Relaxed structures from a DFT study of the reaction Si-C + H2O → Si-OH + H-C of one molecule with one Si-C bond in hydrogenated amorphous silicon carbonitride (SiCN:H) with 39% H (modelled as Si36N22C28H54)

They can include metastable forms, forms that only their symmetry keeps from distorting, and reference structures, such as a clean host or a free molecule. Many lattices were held, and may come from another functional. Learned potentials proposed many of the starting structures, and made any amorphous part.

A cell of the film after the gas was taken out (28 C, 54 H, 22 N and 36 Si atoms), relaxed in r2SCAN+rVV10:
140
Lattice="11.2074 -0.1609 0 -0.1613 11.5685 -0.4409 -0.002 -0.445 11.0987" pbc="T T T"
C 5.539 8.3 -0.309
C 0.995 7.922 -0.245
Si 3.725 2.095 -0.074
N 8.123 6.774 0.131
H 0.089 8.472 0.052
N 3.329 3.78 0.172
N 6.531 10.91 0.183
C 5.623 2.34 0.291
Si 4.65 6.808 0.354
Si 7.449 5.217 0.492
N 5.7 5.411 0.648
H 1.524 7.587 0.641
H 10.061 10.577 0.641
H 6.27 0.254 0.687
N 9.053 10.514 0.757
Si 2.857 10.98 0.791
H 8.558 7.255 0.915
Si 4.869 3.943 1.022
Si 5.794 9.599 0.951
H 5.896 1.764 1.186
N 3.193 1.145 1.272
H 0.636 11.214 1.366
N 4.289 10.185 1.612
H 3.019 8.035 1.694
H 0.367 2.148 1.843
C 3.679 7.189 1.878
C 1.419 10.689 1.921
N 7.057 9.055 1.986
H 1.127 9.634 2.011
C 8.094 4.615 2.14
H 3.066 6.313 2.116
H 9.188 4.553 2.166
Si 8.56 9.831 2.308
H 7.705 3.609 2.356
H 0.546 4.682 2.485
H 6.896 8.206 2.524
H 9.514 8.729 2.627
H 10.445 10.935 2.556
C 4.263 3.575 2.722
H 4.285 7.441 2.746
Si 3.486 1.877 2.882
H 3.533 4.357 2.963
H 7.765 5.272 2.955
H 5.755 1.197 3.266
Si 0.469 2.474 3.293
Si 4.474 10.679 3.283
N 0.499 4.195 3.374
H 5.037 3.613 3.49
C 4.803 0.917 3.736
H 1.296 7.168 3.697
Si 1.604 11.349 3.673
H 5.799 7.402 3.804
H 9.421 2.094 3.93
N 8.485 10.803 3.858
C 2.002 1.697 4.044
H 3.884 6.06 4.098
N 10.307 1.649 4.174
N 5.825 10.037 4.244
N 2.987 10.473 4.2
Si 10.232 -0.084 4.297
H 7.186 1.867 4.626
C 1.354 6.776 4.723
N 0.241 11.095 4.78
H 5.17 4.653 4.875
Si 0.568 5.069 4.861
H 9.434 5.686 4.891
Si 5.752 8.415 4.896
Si 7.132 11.037 4.963
Si 3.172 6.743 5.175
H 8.204 8.162 5.25
H 0.788 7.478 5.351
C 6.876 1.32 5.525
Si 5.018 1.236 5.553
C 10.062 5.093 5.568
H 9.599 4.106 5.681
C 4.051 8.334 5.722
Si 2.237 2.494 5.794
Si 3.421 10.129 5.832
N 1.568 4.11 5.905
C 7.339 7.912 5.88
H 7.328 4.523 5.983
H 7.285 6.818 5.973
Si 4.902 4.338 6.295
C 4.049 2.607 6.382
H 9.543 1.865 6.502
H 10.053 5.583 6.548
N 4.698 -0.132 6.66
H 0.2 2.122 6.833
C 6.733 4.114 6.81
C 3.696 5.763 6.788
Si 0.759 -0.17 6.932
C 7.311 10.615 6.855
C 1.154 1.632 7.077
Si 7.251 2.307 7.06
C 2.08 10.38 7.101
Si 2.082 4.973 7.328
Si 4.209 7.462 7.347
H 1.638 9.392 7.256
H 10.157 9.678 7.372
C 9.002 1.832 7.455
Si 7.206 8.824 7.506
H 1.112 6.08 7.578
C 10.351 10.74 7.584
H 6.997 4.705 7.694
Si 5.872 -0.209 7.954
N 5.689 8.089 7.98
Si 8.855 0.083 8.163
Si 4.471 2.238 8.213
H 9.543 2.44 8.189
C 6.17 1.559 8.399
H 10.793 10.741 8.598
N 2.054 3.919 8.72
N 3.282 8.079 8.728
H 0.716 8.74 8.676
Si 2.975 10.984 8.712
Si 1.602 2.22 8.77
N 4.67 3.82 8.888
C 4.788 10.55 8.923
H 6.959 6.196 9.101
H 5.589 4.058 9.247
H 9.141 8.545 9.173
C 3.156 1.28 9.289
H 7.982 4.027 9.305
Si 4.822 8.741 9.316
C 8.065 8.774 9.267
H 3.301 6.576 9.6
Si 1.847 8.571 9.615
H 0.484 2.02 9.737
Si 3.318 4.284 9.849
C 8.389 0.41 10
Si 7.003 1.826 10.071
Si 7.226 7.278 10.084
H 5.171 -0.399 10.235
N 2.39 10.131 10.225
C 7.924 3.498 10.265
N 3.458 5.872 10.324
H 0.659 6.585 10.31
H 9.298 0.875 10.424
H 8.978 3.266 10.494
Si 8.021 10.341 10.466

A cell of the film with the gas or its products, at a minimum along the reaction's path (28 C, 56 H, 22 N, 1 O and 36 Si atoms), relaxed in r2SCAN+rVV10:
143
Lattice="11.2505 -0.0813 -0.3651 -0.0861 11.3931 0.3412 -0.3669 0.3356 11.7494" pbc="T T T"
Si 7.095 0.335 -0.122
H 9.229 2.759 0.045
C 9.505 3.822 0.064
Si 10.974 8.001 0.121
H 6.169 1.454 0.162
H 0.169 5.844 0.29
Si 4.012 6.278 0.332
Si 2.534 8.652 0.346
Si 5.434 8.96 0.366
H 9.264 9.559 0.458
N 9.475 8.594 0.688
Si 8.16 7.459 0.924
N 1.001 9.238 0.862
N 2.636 7.078 1.033
H 9.595 4.127 1.107
N -0.002 6.442 1.099
N 3.923 9.419 1.17
H 3.731 0.3 1.339
H 6.035 5.127 1.256
C 6.614 8.294 1.638
O 3.861 1.192 1.704
C 5.179 5.649 1.7
H 8.831 11.148 1.766
C 7.743 11.258 1.853
H 9.665 6.159 2.033
Si 1.365 6.659 2.134
H 7.676 0.73 2.17
H 4.601 4.892 2.248
N 8.736 6.514 2.276
Si 0.937 9.516 2.556
H 3.74 1.085 2.656
Si 5.747 7.039 2.84
H 9.34 9.288 2.789
Si 7.111 9.736 2.766
H -0.056 10.582 2.788
H 11.018 4.539 3.008
Si 3.957 9.26 2.955
N 0.564 7.924 3.111
H 1.762 1.147 3.349
N 2.146 5.638 3.254
H 4.142 2.999 3.383
N 2.419 9.907 3.389
H 5.348 11.272 3.528
H 9.687 0.993 3.552
H 9.406 4.14 3.583
H 1.791 4.761 3.631
N 4.221 7.614 3.584
C 8.65 9.161 3.643
C 5.465 10.185 3.62
Si 8.6 7.297 3.849
C 10.469 4.136 3.861
H 10.766 3.093 3.989
N 6.916 6.926 4.147
H 5.293 2.022 4.324
C 1.809 0.861 4.405
C 4.426 2.692 4.398
Si 3.073 6.561 4.428
C 9.348 0.58 4.508
H 8.284 0.826 4.627
H 6.071 4.841 4.553
H 5.511 9.955 4.693
H 0.847 1.161 4.838
Si 0.333 7.937 4.824
Si 9.537 10.121 4.942
Si 1.805 10.45 4.935
H 6.531 6.889 5.086
C 10.038 6.921 5.113
H 9.886 1.099 5.312
Si 2.99 1.944 5.301
Si 4.989 4.225 5.333
C 0.099 9.764 5.322
Si 10.544 5.143 5.431
N 1.924 7.447 5.392
N 1.925 3.262 5.538
N 3.67 5.376 5.564
H 1 2.929 5.795
H 8.304 4.481 6.126
Si 2.34 4.606 6.493
C 9.302 4.424 6.585
H 7.922 9.214 6.557
C 9.002 9.434 6.608
C 2.45 9.956 6.608
N 0.776 5.242 6.726
H 5.048 10.689 6.676
H 6.443 2.926 6.756
H 9.524 3.361 6.773
Si 9.913 7.79 6.842
N 3.568 1.326 6.851
C 5.617 3.621 6.992
Si 2.138 8.058 6.989
H 6.803 6.006 7.08
Si 0.643 9.96 7.142
Si 3.757 10.965 7.378
H 0.695 5.935 7.475
H 8.926 0.527 7.559
H 4.281 7.43 7.638
Si 4.256 2.652 7.833
C 0.448 8.199 7.806
H 6.443 8.31 7.958
C 3.057 4.107 8.137
Si 6.376 4.963 8.072
Si 9.318 10.518 8.091
N 9.05 6.983 8.156
C 3.338 7.392 8.204
Si 9.273 5.238 8.255
H 6.427 11.117 8.424
H 2.18 3.752 8.705
C -0.06 10.65 8.731
N 6.078 8.529 8.885
H 6.097 1.731 8.998
H 10.561 4.949 8.96
N 3.873 10.399 9.012
H 8.011 3.387 9.106
C 7.841 4.475 9.126
Si 3.619 5.659 9.073
N 5.354 5.78 9.209
H 0.253 11.61 9.154
C 5.04 1.821 9.276
Si 3.53 8.721 9.547
Si 0.471 8.945 9.521
C 8.444 9.748 9.544
Si 6.629 10.091 9.476
Si 8.883 7.897 9.672
H 2.242 1.205 9.767
Si 5.953 7.214 10.024
H 5.007 2.51 10.13
N 10.554 8.115 10.182
Si 4.267 11.588 10.23
N 1.999 8.937 10.364
H 8.958 10.236 10.379
C 2.769 0.828 10.658
H 7.8 1.19 10.719
C 2.992 5.386 10.824
Si 7.762 5.041 10.905
H 1.893 5.396 10.861
C 7.661 6.957 10.896
H 3.3 4.352 11.043
C 4.538 7.924 10.993
C 5.732 10.695 11.062
H 2.941 1.683 11.315
H 10.116 4.241 11.33
H 6.517 4.537 11.54
H 1.998 11.53 11.491

A cell of the film with the gas or its products, at a minimum along the reaction's path (28 C, 56 H, 22 N, 1 O and 36 Si atoms), relaxed in r2SCAN+rVV10:
143
Lattice="11.2505 -0.0813 -0.3651 -0.0861 11.3931 0.3412 -0.3669 0.3356 11.7494" pbc="T T T"
Si 6.938 0.384 -0.049
H 9.064 2.795 0.027
C 9.366 3.851 0.047
Si 10.859 7.965 0.029
H 3.447 0.973 0.089
H 0.082 5.817 0.225
Si 2.385 8.601 0.228
H 5.875 1.363 0.329
Si 3.96 6.312 0.297
Si 5.337 9.013 0.328
H 9.255 9.606 0.535
N 9.381 8.603 0.59
N 11.144 6.334 0.666
N 0.867 9.2 0.771
N 2.516 7.043 0.941
Si 8.042 7.532 0.895
N 3.74 9.381 0.983
H 9.455 4.156 1.089
H 5.993 5.248 1.317
C 5.117 5.774 1.717
C 6.522 8.457 1.67
H 8.783 11.278 1.719
H 9.524 6.154 1.925
C 7.698 11.352 1.886
Si 1.261 6.652 2.07
H 7.658 0.844 2.183
N 8.61 6.525 2.208
H 4.547 5.029 2.291
H 10.989 10.468 2.296
H 4.357 11.36 2.277
Si 0.739 9.488 2.459
H 9.536 9.167 2.697
Si 3.691 9.372 2.724
Si 5.684 7.206 2.826
Si 7.227 9.82 2.882
O 4.665 10.712 2.928
H 11.015 4.513 2.977
N 0.43 7.893 3.05
H 2.033 1.093 3.181
N 2.122 5.706 3.203
H 4.163 2.994 3.298
N 2.186 9.895 3.272
H 9.758 0.979 3.488
H 9.371 4.181 3.513
N 4.154 7.84 3.518
C 8.809 9.13 3.506
H 1.84 4.812 3.605
C 10.427 4.14 3.817
Si 8.571 7.312 3.789
H 10.673 3.085 3.962
N 6.865 7.054 4.123
C 1.877 0.899 4.248
H 5.319 2.068 4.281
C 4.452 2.741 4.328
C 9.398 0.591 4.447
Si 3.038 6.671 4.354
H 0.878 1.287 4.48
H 6.101 4.907 4.528
C 6.41 10.24 4.538
H 8.364 0.921 4.586
H 6.06 11.271 4.562
Si 0.275 7.955 4.771
H 5.559 9.611 4.8
Si 9.534 10.121 4.872
Si 1.744 10.488 4.854
C 9.993 6.918 5.067
H 6.511 6.985 5.072
H 9.995 1.059 5.242
Si 3.006 1.982 5.209
Si 4.986 4.288 5.258
N 1.875 7.495 5.331
C 0.073 9.794 5.277
H 7.129 10.123 5.342
N 1.942 3.313 5.42
Si 10.508 5.149 5.385
N 3.669 5.462 5.465
H 1.012 2.981 5.664
H 8.284 4.465 6.093
Si 2.332 4.66 6.387
C 8.989 9.429 6.547
C 2.41 10.002 6.543
C 9.28 4.425 6.557
N 0.757 5.26 6.643
H 7.927 9.152 6.554
H 6.395 2.965 6.7
H 5.007 10.721 6.733
N 3.526 1.378 6.788
H 9.514 3.367 6.754
Si 9.876 7.79 6.783
C 5.569 3.662 6.935
Si 2.097 8.101 6.929
H 6.776 6.031 7.002
Si 0.602 9.984 7.084
H 0.679 5.945 7.4
Si 3.694 11.018 7.356
H 8.877 0.539 7.458
H 4.239 7.473 7.575
C 0.404 8.204 7.73
Si 4.202 2.702 7.777
H 6.262 8.445 7.895
Si 6.333 5.008 8.004
Si 9.272 10.535 8.02
C 3.016 4.169 8.051
N 8.979 7.001 8.088
C 3.299 7.444 8.144
Si 9.222 5.262 8.216
H 6.357 11.206 8.429
H 2.115 3.829 8.588
C -0.112 10.654 8.68
H 10.507 4.992 8.937
N 5.972 8.623 8.857
H 6.006 1.779 8.99
Si 3.576 5.707 9.006
N 3.743 10.482 9.016
H 7.938 3.426 9.078
C 7.779 4.516 9.084
N 5.309 5.843 9.122
H 0.222 11.596 9.126
C 4.947 1.882 9.255
Si 0.387 8.928 9.436
Si 3.471 8.768 9.5
C 8.382 9.786 9.479
Si 6.573 10.164 9.462
Si 8.792 7.924 9.598
Si 4.274 0.256 9.893
Si 5.879 7.27 9.962
H 4.914 2.586 10.098
N 10.466 8.091 10.094
H 2.36 1.678 10.276
N 1.904 8.905 10.266
H 8.913 10.242 10.321
H 7.529 1.44 10.809
H 1.913 5.306 10.848
C 3.006 5.388 10.777
C 7.563 7.011 10.847
C 2.793 0.864 10.878
Si 7.655 5.092 10.861
H 3.405 4.378 10.957
C 4.481 7.956 10.955
C 5.664 10.752 11.049
H 9.982 4.246 11.321
H 1.917 11.53 11.401
H 6.388 4.6 11.47

A cell of the film after the reaction (28 C, 56 H, 22 N, 1 O and 36 Si atoms), relaxed in r2SCAN+rVV10:
143
Lattice="11.2505 -0.0813 -0.3651 -0.0861 11.3931 0.3412 -0.3669 0.3356 11.7494" pbc="T T T"
Si 7.339 0.174 -0.102
H 9.094 2.792 -0.025
C 9.389 3.849 0.014
Si 10.863 7.975 0.016
H 0.088 5.829 0.209
Si 2.398 8.617 0.231
H 3.643 0.755 0.283
Si 3.951 6.317 0.287
Si 5.358 9.013 0.321
H 9.253 9.619 0.47
N 9.387 8.618 0.577
N 11.145 6.341 0.65
N 0.873 9.208 0.766
N 2.516 7.055 0.942
Si 8.055 7.535 0.877
N 3.768 9.38 0.988
H 9.474 4.137 1.062
H 5.977 5.222 1.285
C 5.105 5.747 1.694
C 6.52 8.429 1.659
C 7.359 0.06 1.753
H 9.558 6.182 1.898
H 8.304 0.53 2.054
H 6.553 0.706 2.12
Si 1.255 6.659 2.063
N 8.639 6.538 2.184
H 4.528 5.003 2.261
H 10.987 10.477 2.29
Si 0.728 9.49 2.453
H 9.481 9.255 2.66
Si 3.681 9.372 2.72
Si 5.673 7.171 2.805
H 10.991 4.542 2.944
Si 7.135 9.77 2.92
O 4.613 10.722 2.924
N 0.407 7.894 3.041
H 2.186 1.041 3.157
N 2.103 5.702 3.195
H 4.189 2.948 3.307
N 2.172 9.86 3.283
H 9.79 1.02 3.519
H 9.357 4.185 3.493
N 4.142 7.808 3.497
C 8.778 9.176 3.489
H 1.805 4.813 3.596
C 10.416 4.16 3.789
Si 8.578 7.328 3.757
H 4.771 11.047 3.817
H 10.681 3.11 3.932
N 6.878 7.012 4.084
C 1.926 0.892 4.211
H 0.918 1.306 4.336
H 5.337 2.069 4.342
C 4.457 2.728 4.349
Si 3.026 6.663 4.343
C 9.396 0.616 4.458
H 6.079 4.912 4.523
H 8.359 0.953 4.564
C 6.326 9.904 4.634
Si 0.272 7.966 4.761
H 5.338 9.477 4.795
Si 9.526 10.146 4.866
Si 1.74 10.488 4.852
H 6.307 10.96 4.95
H 6.533 6.941 5.037
C 9.987 6.941 5.051
Si 2.998 1.982 5.223
H 9.967 1.073 5.279
Si 4.971 4.291 5.261
N 1.871 7.502 5.323
H 6.961 9.389 5.342
C 0.066 9.81 5.275
N 1.923 3.302 5.422
Si 10.495 5.164 5.36
N 3.646 5.453 5.46
H 0.994 2.964 5.665
H 8.262 4.488 6.059
Si 2.312 4.656 6.384
C 9.259 4.436 6.521
C 9.009 9.46 6.547
C 2.412 10.01 6.549
N 0.74 5.266 6.627
H 7.942 9.226 6.621
H 6.381 2.971 6.701
H 9.487 3.374 6.705
H 4.99 10.75 6.743
N 3.508 1.387 6.808
Si 9.875 7.805 6.77
C 5.557 3.669 6.935
Si 2.096 8.106 6.924
H 6.756 6.043 7.001
Si 0.603 9.991 7.085
H 0.663 5.957 7.379
Si 3.682 11.033 7.385
H 8.905 0.556 7.488
H 4.237 7.477 7.568
C 0.404 8.211 7.724
Si 4.194 2.712 7.789
H 6.265 8.402 7.876
Si 6.323 5.012 8.002
Si 9.305 10.55 8.027
C 3 4.175 8.051
N 8.983 6.999 8.065
C 3.298 7.453 8.14
Si 9.217 5.259 8.186
H 6.37 11.18 8.389
H 2.102 3.833 8.594
C -0.085 10.664 8.689
N 5.968 8.602 8.832
H 10.505 4.979 8.897
H 6.031 1.796 8.96
Si 3.565 5.716 9
N 3.77 10.501 9.046
H 7.932 3.429 9.061
C 7.778 4.52 9.068
N 5.299 5.835 9.126
H 0.263 11.6 9.136
C 4.977 1.895 9.252
Si 0.4 8.932 9.434
C 8.393 9.759 9.441
Si 6.587 10.137 9.421
Si 3.481 8.777 9.502
Si 8.804 7.914 9.576
Si 4.344 0.274 9.928
Si 5.88 7.264 9.956
H 4.972 2.595 10.1
N 10.475 8.09 10.082
N 1.915 8.914 10.268
H 8.9 10.203 10.3
H 2.576 1.817 10.569
Si 7.668 5.094 10.847
H 1.885 5.346 10.829
C 2.98 5.406 10.765
C 7.571 7.011 10.831
C 4.487 7.96 10.949
C 2.934 0.877 11.013
H 3.358 4.389 10.952
C 5.745 10.744 11.04
H 8.382 0.294 11.19
H 6.707 1.926 11.296
H 10.005 4.26 11.289
H 1.995 11.595 11.429
H 6.407 4.601 11.464

A cell of the film after the gas was taken out (28 C, 54 H, 22 N and 36 Si atoms), relaxed in r2SCAN+rVV10:
140
Lattice="11.2505 -0.0813 -0.3651 -0.0861 11.3931 0.3412 -0.3669 0.3356 11.7494" pbc="T T T"
Si 7.034 0.341 -0.096
H 9.222 2.763 0.038
C 9.499 3.826 0.05
Si 10.967 7.989 0.111
H 3.529 0.613 0.265
H 6.012 1.355 0.281
H 0.16 5.835 0.284
Si 4.009 6.271 0.327
Si 2.526 8.63 0.339
Si 5.428 8.945 0.359
H 9.258 9.549 0.432
N 9.47 8.589 0.678
Si 8.154 7.459 0.918
N 0.994 9.221 0.851
N 2.619 7.051 1.019
H 9.594 4.138 1.091
N -0.015 6.431 1.093
N 3.918 9.37 1.153
H 6.035 5.129 1.262
C 6.613 8.297 1.633
C 5.177 5.653 1.7
H 8.843 11.113 1.693
C 7.764 11.256 1.83
H 9.661 6.165 2.03
Si 1.352 6.649 2.129
H 7.755 0.727 2.161
H 4.598 4.903 2.258
N 8.73 6.518 2.271
Si 0.929 9.506 2.542
Si 5.743 7.049 2.838
H 9.328 9.3 2.783
Si 7.105 9.749 2.752
H -0.063 10.573 2.772
Si 3.946 9.268 2.928
H 11.011 4.541 2.991
N 0.547 7.915 3.102
H 2.03 1.068 3.248
N 2.141 5.636 3.252
H 4.179 2.935 3.361
N 2.407 9.883 3.376
H 5.285 11.312 3.37
H 9.689 0.998 3.539
H 9.396 4.146 3.564
H 1.785 4.765 3.642
N 4.22 7.624 3.58
C 8.64 9.173 3.639
C 5.439 10.238 3.554
C 10.459 4.143 3.844
Si 8.594 7.307 3.842
H 10.754 3.1 3.98
N 6.912 6.936 4.144
C 1.878 0.864 4.312
H 5.315 1.999 4.364
C 4.455 2.682 4.394
Si 3.073 6.567 4.419
C 9.361 0.592 4.502
H 8.304 0.854 4.639
H 0.875 1.231 4.559
H 6.084 4.854 4.57
H 5.47 10.108 4.646
Si 0.331 7.944 4.815
Si 9.537 10.132 4.935
Si 1.81 10.457 4.917
H 6.529 6.897 5.083
C 10.034 6.931 5.104
H 9.922 1.104 5.295
Si 3.006 1.937 5.277
Si 4.992 4.224 5.324
C 0.1 9.777 5.313
Si 10.536 5.15 5.415
N 1.921 7.45 5.384
N 1.929 3.247 5.522
N 3.667 5.371 5.549
H 1.007 2.902 5.781
H 8.296 4.49 6.109
Si 2.334 4.598 6.472
C 9.293 4.431 6.569
H 7.922 9.229 6.553
C 9.003 9.445 6.601
C 2.447 9.965 6.601
N 0.771 5.238 6.701
H 5.042 10.678 6.713
N 3.562 1.327 6.843
H 6.428 2.914 6.758
H 9.514 3.368 6.754
Si 9.908 7.797 6.831
C 5.604 3.613 6.991
Si 2.134 8.065 6.979
H 6.796 5.997 7.06
Si 0.642 9.966 7.133
H 0.695 5.933 7.45
Si 3.743 10.973 7.392
H 8.932 0.536 7.558
H 4.277 7.437 7.627
Si 4.236 2.652 7.833
C 0.442 8.201 7.794
H 6.407 8.339 7.944
C 3.043 4.113 8.125
Si 6.37 4.961 8.058
N 9.04 6.989 8.142
Si 9.323 10.526 8.086
Si 9.265 5.245 8.238
C 3.334 7.401 8.195
H 6.419 11.133 8.433
H 2.16 3.767 8.689
C -0.055 10.651 8.73
H 10.554 4.956 8.941
N 6.061 8.547 8.881
H 6.055 1.725 9.005
N 3.826 10.426 9.039
H 8.009 3.39 9.091
C 7.836 4.477 9.112
Si 3.613 5.665 9.057
N 5.35 5.785 9.19
H 0.269 11.607 9.154
C 5.001 1.823 9.292
Si 3.521 8.724 9.546
Si 0.466 8.937 9.511
C 8.443 9.753 9.535
Si 6.63 10.101 9.477
Si 8.876 7.899 9.66
Si 5.945 7.217 10.009
H 4.979 2.524 10.138
N 10.545 8.107 10.171
Si 4.253 11.589 10.271
N 1.988 8.915 10.358
H 8.958 10.236 10.372
H 2.551 1.725 10.541
H 7.649 1.345 10.746
C 3 5.377 10.813
Si 7.756 5.045 10.89
H 1.902 5.368 10.858
C 7.652 6.959 10.883
C 2.884 0.77 10.971
H 3.329 4.346 11.014
C 4.534 7.915 10.983
C 5.736 10.687 11.061
H 10.107 4.244 11.312
H 1.938 11.492 11.308
H 6.51 4.536 11.525

A cell of the film with the gas or its products, at a minimum along the reaction's path (28 C, 56 H, 22 N, 1 O and 36 Si atoms), relaxed in r2SCAN+rVV10:
143
Lattice="11.2505 -0.0813 -0.3651 -0.0861 11.3931 0.3412 -0.3669 0.3356 11.7494" pbc="T T T"
Si 7.055 0.388 -0.123
H 9.274 2.808 -0.073
C 9.522 3.877 -0.041
Si 10.98 8.036 0.091
H 3.595 0.797 0.213
H 6.044 1.415 0.246
H 0.236 5.913 0.224
Si 2.549 8.653 0.322
Si 4.076 6.29 0.353
Si 5.443 8.985 0.35
H 9.263 9.584 0.396
N 9.482 8.631 0.662
N 1.018 9.25 0.841
Si 8.164 7.5 0.899
H 9.621 4.173 1.004
N 0.01 6.474 1.048
N 2.642 7.058 0.974
N 3.93 9.4 1.147
H 6.095 5.202 1.307
C 6.632 8.347 1.628
C 5.236 5.721 1.75
H 8.863 11.169 1.671
C 7.783 11.312 1.808
H 9.671 6.201 2.018
H 7.772 0.786 2.134
Si 1.372 6.682 2.097
H 4.653 4.959 2.288
N 8.745 6.565 2.257
Si 0.949 9.538 2.527
Si 7.126 9.806 2.73
H 9.352 9.365 2.757
H -0.044 10.605 2.758
H 11.018 4.578 2.921
Si 5.772 7.112 2.866
Si 3.963 9.31 2.92
N 0.569 7.946 3.085
H 2.042 1.1 3.222
N 2.151 5.681 3.238
H 4.163 2.975 3.331
H 5.296 11.361 3.343
N 2.422 9.919 3.365
H 9.706 1.038 3.533
H 9.396 4.164 3.465
C 5.457 10.289 3.535
H 1.808 4.8 3.617
N 4.233 7.674 3.59
C 8.665 9.23 3.611
C 10.452 4.178 3.764
Si 8.618 7.369 3.823
H 10.762 3.141 3.912
N 6.944 7.014 4.164
C 1.884 0.9 4.287
H 5.313 2.05 4.328
C 4.448 2.727 4.362
Si 3.077 6.609 4.412
C 9.382 0.634 4.497
H 0.881 1.268 4.528
H 6.062 4.916 4.55
H 8.326 0.899 4.64
H 5.492 10.169 4.628
Si 0.349 7.982 4.796
Si 9.553 10.173 4.918
Si 1.823 10.497 4.899
H 6.585 6.927 5.109
C 10.052 6.977 5.078
H 9.95 1.144 5.287
Si 3.01 1.972 5.256
Si 4.976 4.267 5.298
Si 10.509 5.177 5.338
C 0.114 9.814 5.301
N 1.93 7.493 5.385
N 1.924 3.271 5.509
N 3.65 5.405 5.54
H 1.003 2.92 5.761
H 8.227 4.598 5.943
C 9.2 4.479 6.441
Si 2.317 4.627 6.458
H 7.932 9.248 6.525
H 9.363 3.402 6.605
N 0.738 5.259 6.631
C 9.012 9.471 6.579
C 2.46 10.012 6.586
H 6.419 2.974 6.743
H 5.055 10.716 6.697
N 3.568 1.365 6.82
Si 9.926 7.831 6.812
C 5.582 3.66 6.96
H 6.767 6.051 7.024
Si 2.164 8.123 6.971
Si 0.656 10.015 7.111
H 0.685 6.041 7.284
Si 3.758 11.019 7.378
H 8.912 0.571 7.514
H 4.279 7.447 7.659
Si 4.228 2.696 7.814
C 0.457 8.256 7.801
H 6.338 8.402 7.901
Si 6.306 5.023 8.023
C 3.014 4.135 8.118
Si 9.169 5.236 8.132
N 9.088 6.992 8.127
Si 9.313 10.568 8.054
C 3.33 7.439 8.21
H 6.423 11.181 8.416
H 0.342 0.305 8.748
H 2.134 3.746 8.657
C -0.058 10.729 8.689
H 10.41 4.733 8.799
N 6.054 8.597 8.86
H 6.062 1.763 8.964
H 7.927 3.424 9.041
H 0.854 6.79 9.027
N 3.839 10.474 9.024
C 7.77 4.513 9.059
Si 3.525 5.677 9.124
N 5.309 5.849 9.147
C 5.012 1.866 9.264
H 0.565 5.328 9.425
O 1.22 6.039 9.55
Si 3.529 8.771 9.54
Si 0.469 9.059 9.514
C 8.442 9.789 9.502
Si 6.63 10.144 9.456
Si 8.885 7.934 9.637
Si 5.931 7.254 9.972
H 5.002 2.57 10.106
N 10.547 8.201 10.149
N 1.996 9.003 10.346
H 8.961 10.265 10.341
Si 4.267 11.636 10.256
H 2.521 1.732 10.454
H 7.675 1.375 10.711
Si 7.75 5.09 10.838
C 7.654 7.003 10.851
C 2.908 0.834 10.958
C 3.327 5.219 10.95
C 4.544 7.954 10.978
C 5.747 10.729 11.048
H 4.101 4.45 11.099
H 10.125 4.333 11.217
H 2.355 4.775 11.182
H 1.993 11.527 11.404
H 6.523 4.582 11.509
